Relaxed structures from a DFT study of a neutral As atom on Si's site in clean Si(001)-2×1, with its top layer of Ge

They can include metastable forms and reference structures, such as a clean host or a free molecule. Learned potentials proposed many of the starting structures, and made any amorphous part.

A slab (AsGe16H32Si207, net moment 1 μB), relaxed in r2SCAN+rVV10 with the first 64 atoms held:
256
Lattice="15.3748 0 0 0 15.3748 0 0 0 32.5" pbc="T T F"
H 1.133 1.922 6
H 2.711 1.922 6
H 4.977 1.922 6
H 6.554 1.922 6
H 8.82 1.922 6
H 10.398 1.922 6
H 12.664 1.922 6
H 14.242 1.922 6
H 1.133 5.766 6
H 2.711 5.766 6
H 4.977 5.766 6
H 6.554 5.766 6
H 8.82 5.766 6
H 10.398 5.766 6
H 12.664 5.766 6
H 14.242 5.766 6
H 1.133 9.609 6
H 2.711 9.609 6
H 4.977 9.609 6
H 6.554 9.609 6
H 8.82 9.609 6
H 10.398 9.609 6
H 12.664 9.609 6
H 14.242 9.609 6
H 1.133 13.453 6
H 2.711 13.453 6
H 4.977 13.453 6
H 6.554 13.453 6
H 8.82 13.453 6
H 10.398 13.453 6
H 12.664 13.453 6
H 14.242 13.453 6
Si 0 1.922 6.968
Si 3.844 1.922 6.968
Si 7.687 1.922 6.968
Si 11.531 1.922 6.968
Si 0 5.766 6.968
Si 3.844 5.766 6.968
Si 7.687 5.766 6.968
Si 11.531 5.766 6.968
Si 0 9.609 6.968
Si 3.844 9.609 6.968
Si 7.687 9.609 6.968
Si 11.531 9.609 6.968
Si 0 13.453 6.968
Si 3.844 13.453 6.968
Si 7.687 13.453 6.968
Si 11.531 13.453 6.968
Si 0 0 8.327
Si 3.844 0 8.327
Si 7.687 0 8.327
Si 11.531 0 8.327
Si 0 3.844 8.327
Si 3.844 3.844 8.327
Si 7.687 3.844 8.327
Si 11.531 3.844 8.327
Si 0 7.687 8.327
Si 3.844 7.687 8.327
Si 7.687 7.687 8.327
Si 11.531 7.687 8.327
Si 0 11.531 8.327
Si 3.844 11.531 8.327
Si 7.687 11.531 8.327
Si 11.531 11.531 8.327
Si 1.922 0 9.681
Si 5.766 0 9.687
Si 9.609 0 9.681
Si 13.453 0 9.687
Si 1.922 3.844 9.681
Si 5.765 3.844 9.687
Si 9.609 3.844 9.681
Si 13.453 3.844 9.687
Si 1.922 7.687 9.681
Si 5.766 7.687 9.687
Si 9.609 7.687 9.681
Si 13.453 7.687 9.687
Si 1.922 11.531 9.681
Si 5.765 11.531 9.687
Si 9.609 11.531 9.681
Si 13.453 11.532 9.687
Si 1.921 1.922 11.037
Si 5.766 1.922 11.048
Si 9.61 1.922 11.037
Si 13.453 1.922 11.048
Si 1.921 5.765 11.037
Si 5.766 5.766 11.048
Si 9.61 5.765 11.037
Si 13.453 5.765 11.048
Si 1.921 9.609 11.037
Si 5.766 9.609 11.048
Si 9.61 9.609 11.037
Si 13.453 9.609 11.047
Si 1.922 13.453 11.037
Si 5.766 13.453 11.048
Si 9.609 13.453 11.037
Si 13.453 13.453 11.049
Si 0.006 1.921 12.401
Si 3.837 1.921 12.401
Si 7.694 1.921 12.401
Si 11.525 1.921 12.401
Si 0.006 5.765 12.402
Si 3.837 5.766 12.401
Si 7.694 5.765 12.401
Si 11.525 5.766 12.402
Si 0.006 9.61 12.401
Si 3.837 9.61 12.4
Si 7.694 9.61 12.401
Si 11.525 9.61 12.401
Si 0.007 13.453 12.402
Si 3.837 13.454 12.401
Si 7.694 13.453 12.401
Si 11.524 13.453 12.402
Si 0.007 0 13.761
Si 3.831 0 13.761
Si 7.695 -0.001 13.761
Si 11.519 0.001 13.762
Si 0.011 3.843 13.76
Si 3.836 3.844 13.759
Si 7.701 3.843 13.759
Si 11.526 3.843 13.76
Si 0.006 7.688 13.76
Si 3.83 7.688 13.759
Si 7.695 7.688 13.759
Si 11.52 7.688 13.76
Si 0.011 11.531 13.761
Si 3.836 11.532 13.76
Si 7.7 11.531 13.761
Si 11.524 11.532 13.761
Si 1.919 0 15.141
Si 9.606 -0.001 15.142
Si 1.925 3.842 15.138
Si 5.769 3.841 15.096
Si 9.614 3.842 15.139
Si 13.456 3.842 15.101
Si 1.918 7.689 15.138
Si 5.762 7.689 15.096
Si 9.607 7.688 15.139
Si 13.45 7.688 15.1
Si 1.925 11.532 15.14
Si 5.768 11.533 15.098
Si 9.612 11.531 15.141
Si 13.455 11.533 15.1
Si 5.763 15.373 15.099
Si 13.45 15.373 15.1
Si 5.767 1.921 16.449
Si 5.766 5.765 16.443
Si 13.453 5.766 16.45
Si 5.765 9.611 16.448
Si 13.45 9.612 16.45
Si 1.921 1.923 16.509
Si 9.613 1.922 16.509
Si 13.455 1.919 16.451
Si 1.916 5.766 16.503
Si 9.616 5.765 16.504
Si 1.918 9.61 16.507
Si 9.61 9.609 16.508
Si 1.919 13.453 16.509
Si 5.765 13.452 16.452
Si 9.612 13.452 16.51
Si 13.452 13.453 16.454
Si 3.876 1.915 17.837
Si 7.658 1.915 17.837
Si 11.565 1.916 17.84
Si 15.346 1.92 17.841
Si 3.872 5.767 17.826
Si 7.659 5.764 17.827
Si 11.563 5.768 17.841
Si 15.344 5.764 17.839
Si 3.873 9.617 17.834
Si 7.655 9.616 17.836
Si 11.56 9.61 17.841
Si 15.341 9.615 17.837
Si 3.871 13.454 17.837
Si 7.659 13.451 17.837
Si 11.562 13.454 17.843
Si 15.344 13.453 17.842
Si 11.595 -0.001 19.207
Si 15.346 0 19.201
Si 3.859 3.848 19.185
Si 7.65 3.847 19.19
Si 11.572 3.841 19.19
Si 15.312 3.842 19.2
Si 3.883 7.685 19.187
Si 7.674 7.683 19.184
Si 11.593 7.69 19.202
Si 15.333 7.691 19.188
Si 3.866 11.534 19.198
Si 7.628 11.533 19.202
Si 11.559 11.531 19.201
Si 15.309 11.532 19.204
Si 3.903 15.372 19.202
Si 7.665 15.371 19.197
Si 1.903 3.833 20.468
Si 9.61 3.833 20.462
Si 1.923 7.699 20.457
Si 9.628 7.698 20.471
Si 1.899 11.535 20.47
Si 9.591 11.534 20.471
Si 1.94 15.373 20.472
Si 9.629 15.37 20.473
Si 5.748 3.79 20.607
Si 5.785 7.74 20.604
Si 5.74 11.535 20.64
Si 5.791 15.37 20.639
Si 13.478 0.001 20.655
Si 13.433 3.843 20.653
Si 13.474 7.689 20.652
Si 13.427 11.531 20.654
Si 1.928 1.918 21.812
Si 9.62 1.92 21.804
Si 1.91 5.77 21.772
Si 9.629 5.761 21.777
Si 1.914 9.611 21.803
Si 9.606 9.615 21.811
Si 1.92 13.453 21.812
Si 9.609 13.451 21.815
Si 13.456 1.924 22.047
As 5.767 5.767 22.03
Si 13.455 5.767 22.042
Si 13.451 9.608 22.047
Si 5.766 13.452 22.044
Si 13.452 13.453 22.046
Si 5.773 1.906 22.052
Si 5.761 9.621 22.051
Si 3.771 1.777 23.304
Si 11.451 1.797 23.304
Si 0.087 2.048 23.308
Si 7.781 2.039 23.294
Si 0.092 5.644 23.296
Si 7.837 5.625 23.316
Si 3.698 5.9 23.313
Si 11.445 5.89 23.297
Si 3.754 9.487 23.294
Si 11.445 9.489 23.306
Si 0.08 9.74 23.308
Si 7.763 9.752 23.303
Si 0.078 13.326 23.309
Si 7.765 13.32 23.309
Si 3.766 13.581 23.304
Si 11.452 13.583 23.309
Ge 2.928 3.818 24.128
Ge 10.598 3.845 24.129
Ge 0.945 7.691 24.117
Ge 8.614 7.71 24.115
Ge 2.906 11.536 24.117
Ge 10.591 11.538 24.121
Ge 0.939 15.372 24.119
Ge 8.628 15.364 24.115
Ge 10.997 0.004 24.911
Ge 0.551 3.85 24.91
Ge 8.203 3.818 24.927
Ge 3.336 7.707 24.925
Ge 10.983 7.687 24.905
Ge 0.534 11.531 24.916
Ge 8.214 11.533 24.923
Ge 3.315 15.368 24.919

A slab (AsGe16H32Si207, net moment 1 μB), relaxed in r2SCAN+rVV10 with the first 64 atoms held:
256
Lattice="15.3748 0 0 0 15.3748 0 0 0 32.5" pbc="T T F"
H 1.133 1.922 6
H 2.711 1.922 6
H 4.977 1.922 6
H 6.554 1.922 6
H 8.82 1.922 6
H 10.398 1.922 6
H 12.664 1.922 6
H 14.242 1.922 6
H 1.133 5.766 6
H 2.711 5.766 6
H 4.977 5.766 6
H 6.554 5.766 6
H 8.82 5.766 6
H 10.398 5.766 6
H 12.664 5.766 6
H 14.242 5.766 6
H 1.133 9.609 6
H 2.711 9.609 6
H 4.977 9.609 6
H 6.554 9.609 6
H 8.82 9.609 6
H 10.398 9.609 6
H 12.664 9.609 6
H 14.242 9.609 6
H 1.133 13.453 6
H 2.711 13.453 6
H 4.977 13.453 6
H 6.554 13.453 6
H 8.82 13.453 6
H 10.398 13.453 6
H 12.664 13.453 6
H 14.242 13.453 6
Si 0 1.922 6.968
Si 3.844 1.922 6.968
Si 7.687 1.922 6.968
Si 11.531 1.922 6.968
Si 0 5.766 6.968
Si 3.844 5.766 6.968
Si 7.687 5.766 6.968
Si 11.531 5.766 6.968
Si 0 9.609 6.968
Si 3.844 9.609 6.968
Si 7.687 9.609 6.968
Si 11.531 9.609 6.968
Si 0 13.453 6.968
Si 3.844 13.453 6.968
Si 7.687 13.453 6.968
Si 11.531 13.453 6.968
Si 0 0 8.327
Si 3.844 0 8.327
Si 7.687 0 8.327
Si 11.531 0 8.327
Si 0 3.844 8.327
Si 3.844 3.844 8.327
Si 7.687 3.844 8.327
Si 11.531 3.844 8.327
Si 0 7.687 8.327
Si 3.844 7.687 8.327
Si 7.687 7.687 8.327
Si 11.531 7.687 8.327
Si 0 11.531 8.327
Si 3.844 11.531 8.327
Si 7.687 11.531 8.327
Si 11.531 11.531 8.327
Si 1.922 0 9.681
Si 5.766 0 9.687
Si 9.61 0 9.681
Si 13.453 0 9.688
Si 1.922 3.844 9.681
Si 5.765 3.843 9.687
Si 9.609 3.843 9.681
Si 13.453 3.844 9.687
Si 1.922 7.687 9.681
Si 5.766 7.687 9.687
Si 9.609 7.687 9.681
Si 13.453 7.687 9.687
Si 1.922 11.531 9.681
Si 5.765 11.531 9.687
Si 9.609 11.531 9.681
Si 13.453 11.531 9.687
Si 1.921 1.922 11.037
Si 5.766 1.922 11.048
Si 9.61 1.922 11.037
Si 13.453 1.923 11.049
Si 1.921 5.765 11.037
Si 5.766 5.765 11.047
Si 9.61 5.765 11.037
Si 13.453 5.766 11.048
Si 1.921 9.609 11.037
Si 5.766 9.609 11.047
Si 9.61 9.609 11.037
Si 13.453 9.609 11.048
Si 1.921 13.453 11.037
Si 5.766 13.453 11.048
Si 9.61 13.453 11.037
Si 13.453 13.452 11.049
Si 0.006 1.922 12.402
Si 3.837 1.921 12.4
Si 7.694 1.921 12.4
Si 11.525 1.922 12.403
Si 0.006 5.765 12.402
Si 3.837 5.765 12.4
Si 7.694 5.764 12.4
Si 11.525 5.765 12.402
Si 0.006 9.609 12.402
Si 3.837 9.611 12.4
Si 7.694 9.61 12.4
Si 11.525 9.61 12.402
Si 0.006 13.452 12.403
Si 3.837 13.454 12.401
Si 7.694 13.454 12.401
Si 11.525 13.453 12.403
Si 0.006 0 13.761
Si 3.831 0 13.761
Si 7.695 0 13.76
Si 11.52 0 13.761
Si 0.011 3.844 13.762
Si 3.835 3.843 13.759
Si 7.701 3.843 13.759
Si 11.525 3.845 13.762
Si 0.005 7.687 13.76
Si 3.83 7.688 13.757
Si 7.696 7.687 13.757
Si 11.521 7.688 13.76
Si 0.012 11.53 13.762
Si 3.836 11.532 13.759
Si 7.701 11.531 13.759
Si 11.525 11.531 13.762
Si 1.918 0 15.139
Si 5.763 0 15.098
Si 9.607 0 15.139
Si 13.45 0 15.101
Si 1.926 3.842 15.141
Si 5.769 3.838 15.095
Si 9.612 3.842 15.141
Si 13.456 3.842 15.102
Si 1.918 7.688 15.139
Si 5.762 7.687 15.093
Si 9.606 7.687 15.138
Si 13.45 7.687 15.102
Si 1.926 11.533 15.141
Si 5.769 11.537 15.096
Si 9.612 11.533 15.141
Si 13.456 11.532 15.102
Si 5.765 5.764 16.439
Si 5.765 9.611 16.44
Si 1.92 1.92 16.508
Si 5.766 1.92 16.452
Si 9.613 1.92 16.508
Si 13.454 1.921 16.454
Si 1.915 5.767 16.507
Si 9.615 5.768 16.507
Si 13.452 5.765 16.451
Si 1.916 9.608 16.507
Si 9.615 9.607 16.507
Si 13.452 9.61 16.452
Si 1.92 13.454 16.509
Si 5.766 13.455 16.451
Si 9.613 13.454 16.508
Si 13.454 13.454 16.453
Si 3.872 1.916 17.836
Si 7.661 1.918 17.836
Si 11.562 1.918 17.841
Si 15.346 1.921 17.842
Si 3.878 5.746 17.829
Si 7.652 5.745 17.83
Si 11.561 5.765 17.843
Si 15.342 5.761 17.842
Si 3.877 9.629 17.83
Si 7.653 9.629 17.83
Si 11.561 9.61 17.843
Si 15.343 9.614 17.842
Si 3.873 13.459 17.836
Si 7.661 13.457 17.835
Si 11.563 13.457 17.84
Si 15.346 13.454 17.842
Si 3.904 0 19.204
Si 7.666 0 19.199
Si 11.597 0 19.206
Si 15.348 0 19.202
Si 3.863 3.834 19.198
Si 7.635 3.835 19.203
Si 11.563 3.841 19.197
Si 15.312 3.841 19.205
Si 3.846 7.687 19.158
Si 7.708 7.687 19.154
Si 11.591 7.687 19.201
Si 15.338 7.687 19.191
Si 3.864 11.541 19.198
Si 7.635 11.54 19.203
Si 11.564 11.534 19.197
Si 15.312 11.534 19.205
Si 1.941 0 20.473
Si 9.632 -0.001 20.472
Si 1.901 3.839 20.473
Si 9.599 3.838 20.47
Si 1.92 7.687 20.483
Si 9.632 7.687 20.489
Si 1.901 11.537 20.473
Si 9.599 11.538 20.468
Si 5.793 0 20.642
Si 5.742 3.829 20.632
As 5.784 7.687 20.638
Si 5.742 11.545 20.632
Si 13.48 0 20.654
Si 13.429 3.842 20.652
Si 13.474 7.688 20.654
Si 13.429 11.533 20.652
Si 1.926 1.92 21.812
Si 9.614 1.92 21.81
Si 1.914 5.76 21.807
Si 9.608 5.756 21.809
Si 1.914 9.615 21.804
Si 9.608 9.62 21.805
Si 1.926 13.455 21.815
Si 9.615 13.454 21.812
Si 5.77 1.917 22.044
Si 13.456 1.922 22.045
Si 13.45 5.764 22.042
Si 13.45 9.612 22.042
Si 5.77 13.458 22.044
Si 13.456 13.453 22.046
Si 5.756 5.711 22.076
Si 5.757 9.663 22.076
Si 3.771 1.789 23.304
Si 11.455 1.795 23.307
Si 0.084 2.048 23.306
Si 7.771 2.046 23.301
Si 0.077 5.637 23.305
Si 7.776 5.639 23.306
Si 3.743 5.907 23.304
Si 11.447 5.89 23.302
Si 3.743 9.472 23.302
Si 11.446 9.49 23.301
Si 0.078 9.734 23.304
Si 7.777 9.733 23.304
Si 0.084 13.323 23.308
Si 7.77 13.325 23.302
Si 3.772 13.589 23.305
Si 11.456 13.584 23.309
Ge 2.923 3.839 24.113
Ge 10.593 3.842 24.116
Ge 0.927 7.685 24.121
Ge 8.611 7.685 24.133
Ge 2.922 11.54 24.113
Ge 10.593 11.538 24.12
Ge 0.939 15.373 24.118
Ge 8.626 15.372 24.117
Ge 3.314 0.003 24.917
Ge 10.998 0.003 24.913
Ge 0.549 3.844 24.909
Ge 8.211 3.836 24.914
Ge 3.306 7.69 24.927
Ge 10.988 7.691 24.905
Ge 0.549 11.525 24.91
Ge 8.211 11.534 24.914

A slab (AsGe16H32Si207, net moment 1 μB), relaxed in r2SCAN+rVV10 with the first 64 atoms held:
256
Lattice="15.3748 0 0 0 15.3748 0 0 0 32.5" pbc="T T F"
H 1.133 1.922 6
H 2.711 1.922 6
H 4.977 1.922 6
H 6.554 1.922 6
H 8.82 1.922 6
H 10.398 1.922 6
H 12.664 1.922 6
H 14.242 1.922 6
H 1.133 5.766 6
H 2.711 5.766 6
H 4.977 5.766 6
H 6.554 5.766 6
H 8.82 5.766 6
H 10.398 5.766 6
H 12.664 5.766 6
H 14.242 5.766 6
H 1.133 9.609 6
H 2.711 9.609 6
H 4.977 9.609 6
H 6.554 9.609 6
H 8.82 9.609 6
H 10.398 9.609 6
H 12.664 9.609 6
H 14.242 9.609 6
H 1.133 13.453 6
H 2.711 13.453 6
H 4.977 13.453 6
H 6.554 13.453 6
H 8.82 13.453 6
H 10.398 13.453 6
H 12.664 13.453 6
H 14.242 13.453 6
Si 0 1.922 6.968
Si 3.844 1.922 6.968
Si 7.687 1.922 6.968
Si 11.531 1.922 6.968
Si 0 5.766 6.968
Si 3.844 5.766 6.968
Si 7.687 5.766 6.968
Si 11.531 5.766 6.968
Si 0 9.609 6.968
Si 3.844 9.609 6.968
Si 7.687 9.609 6.968
Si 11.531 9.609 6.968
Si 0 13.453 6.968
Si 3.844 13.453 6.968
Si 7.687 13.453 6.968
Si 11.531 13.453 6.968
Si 0 0 8.327
Si 3.844 0 8.327
Si 7.687 0 8.327
Si 11.531 0 8.327
Si 0 3.844 8.327
Si 3.844 3.844 8.327
Si 7.687 3.844 8.327
Si 11.531 3.844 8.327
Si 0 7.687 8.327
Si 3.844 7.687 8.327
Si 7.687 7.687 8.327
Si 11.531 7.687 8.327
Si 0 11.531 8.327
Si 3.844 11.531 8.327
Si 7.687 11.531 8.327
Si 11.531 11.531 8.327
Si 1.922 0 9.683
Si 5.766 0 9.687
Si 9.609 0 9.681
Si 13.453 0 9.687
Si 1.922 3.844 9.682
Si 5.765 3.843 9.687
Si 9.609 3.843 9.681
Si 13.453 3.843 9.687
Si 1.922 7.687 9.681
Si 5.766 7.687 9.687
Si 9.609 7.687 9.681
Si 13.453 7.687 9.687
Si 1.922 11.531 9.682
Si 5.765 11.531 9.687
Si 9.609 11.531 9.681
Si 13.453 11.531 9.687
Si 1.922 1.922 11.039
Si 5.765 1.922 11.048
Si 9.609 1.922 11.038
Si 13.453 1.922 11.048
Si 1.922 5.766 11.038
Si 5.765 5.766 11.047
Si 9.609 5.766 11.037
Si 13.453 5.766 11.047
Si 1.922 9.609 11.038
Si 5.765 9.609 11.047
Si 9.609 9.609 11.037
Si 13.453 9.609 11.047
Si 1.922 13.452 11.039
Si 5.765 13.453 11.048
Si 9.609 13.453 11.038
Si 13.453 13.453 11.048
Si 0.005 1.922 12.403
Si 3.838 1.922 12.402
Si 7.693 1.921 12.401
Si 11.525 1.921 12.401
Si 0.006 5.765 12.401
Si 3.838 5.766 12.401
Si 7.693 5.765 12.4
Si 11.525 5.765 12.4
Si 0.006 9.609 12.401
Si 3.838 9.609 12.401
Si 7.693 9.61 12.4
Si 11.525 9.61 12.4
Si 0.005 13.452 12.403
Si 3.838 13.453 12.402
Si 7.693 13.454 12.401
Si 11.525 13.454 12.401
Si 0.007 0 13.762
Si 3.833 0 13.762
Si 7.694 0 13.762
Si 11.519 0 13.761
Si 0.011 3.845 13.761
Si 3.837 3.845 13.76
Si 7.699 3.843 13.759
Si 11.525 3.844 13.76
Si 0.007 7.687 13.761
Si 3.831 7.688 13.761
Si 7.692 7.687 13.758
Si 11.52 7.688 13.758
Si 0.012 11.529 13.761
Si 3.837 11.531 13.76
Si 7.699 11.531 13.759
Si 11.526 11.531 13.76
Si 1.919 0 15.14
Si 5.763 0 15.102
Si 9.606 0 15.14
Si 13.45 0 15.1
Si 1.925 3.843 15.139
Si 5.77 3.842 15.1
Si 9.613 3.839 15.137
Si 13.455 3.843 15.102
Si 1.919 7.687 15.14
Si 5.763 7.687 15.1
Si 9.605 7.687 15.134
Si 13.448 7.687 15.099
Si 1.925 11.532 15.139
Si 5.77 11.533 15.1
Si 9.613 11.536 15.137
Si 13.455 11.531 15.102
Si 1.923 1.922 16.507
Si 5.766 1.923 16.453
Si 9.61 1.921 16.508
Si 13.455 1.921 16.453
Si 1.921 5.764 16.505
Si 5.762 5.765 16.45
Si 9.609 5.765 16.499
Si 13.455 5.768 16.452
Si 1.921 9.61 16.505
Si 5.762 9.61 16.451
Si 9.609 9.61 16.499
Si 13.454 9.607 16.453
Si 1.923 13.453 16.507
Si 5.767 13.452 16.452
Si 9.611 13.454 16.509
Si 13.455 13.453 16.452
Si 3.873 1.921 17.838
Si 7.66 1.921 17.839
Si 11.562 1.918 17.838
Si 15.348 1.921 17.838
Si 7.662 5.746 17.833
Si 3.87 5.762 17.838
Si 11.554 5.751 17.836
Si 15.347 5.761 17.839
Si 3.87 9.613 17.838
Si 7.662 9.629 17.833
Si 11.553 9.624 17.836
Si 15.347 9.613 17.839
Si 3.874 13.454 17.838
Si 7.66 13.454 17.838
Si 11.562 13.457 17.837
Si 15.348 13.453 17.838
Si 3.911 0 19.198
Si 7.665 0 19.196
Si 11.598 0 19.201
Si 15.352 0 19.197
Si 3.871 3.842 19.198
Si 7.626 3.837 19.21
Si 11.563 3.837 19.202
Si 15.312 3.841 19.2
Si 3.902 7.687 19.19
Si 7.61 7.687 19.157
Si 11.629 7.687 19.175
Si 15.345 7.687 19.189
Si 3.872 11.533 19.198
Si 7.626 11.539 19.21
Si 11.563 11.539 19.202
Si 15.312 11.534 19.2
Si 1.947 0 20.464
Si 9.634 0 20.463
Si 1.902 3.842 20.466
Si 9.595 3.83 20.47
Si 1.939 7.687 20.466
As 9.614 7.687 20.474
Si 1.902 11.533 20.465
Si 9.596 11.546 20.471
Si 5.793 0 20.643
Si 13.483 0 20.646
Si 13.432 3.839 20.65
Si 13.432 11.536 20.65
Si 5.74 3.839 20.651
Si 5.776 7.687 20.654
Si 13.484 7.687 20.661
Si 5.74 11.535 20.651
Si 1.925 1.921 21.805
Si 9.622 1.911 21.814
Si 1.92 5.765 21.804
Si 1.921 9.61 21.801
Si 1.926 13.454 21.807
Si 9.621 13.464 21.816
Si 9.616 5.71 21.861
Si 9.616 9.665 21.858
Si 5.77 1.916 22.04
Si 13.455 1.918 22.041
Si 5.756 5.764 22.037
Si 13.455 5.759 22.04
Si 5.757 9.61 22.037
Si 13.456 9.615 22.039
Si 5.769 13.459 22.041
Si 13.455 13.457 22.041
Si 3.769 1.792 23.303
Si 11.459 1.784 23.305
Si 0.081 2.047 23.301
Si 7.774 2.034 23.294
Si 0.08 5.633 23.305
Si 7.751 5.671 23.304
Si 3.759 5.898 23.304
Si 11.466 5.902 23.312
Si 3.759 9.481 23.303
Si 11.466 9.475 23.31
Si 0.081 9.736 23.303
Si 7.752 9.701 23.303
Si 0.081 13.322 23.303
Si 7.773 13.339 23.295
Si 3.77 13.586 23.305
Si 11.459 13.593 23.306
Ge 8.634 -0.001 24.126
Ge 2.909 3.842 24.114
Ge 10.625 3.841 24.104
Ge 0.934 7.685 24.117
Ge 2.91 11.536 24.115
Ge 10.623 11.536 24.1
Ge 0.939 15.372 24.115
Ge 8.629 7.686 24.151
Ge 3.316 0.002 24.915
Ge 11.005 0.001 24.923
Ge 0.532 3.839 24.914
Ge 8.255 3.85 24.853
Ge 3.312 7.69 24.917
Ge 11.008 7.689 24.928
Ge 0.532 11.53 24.914
Ge 8.255 11.521 24.853
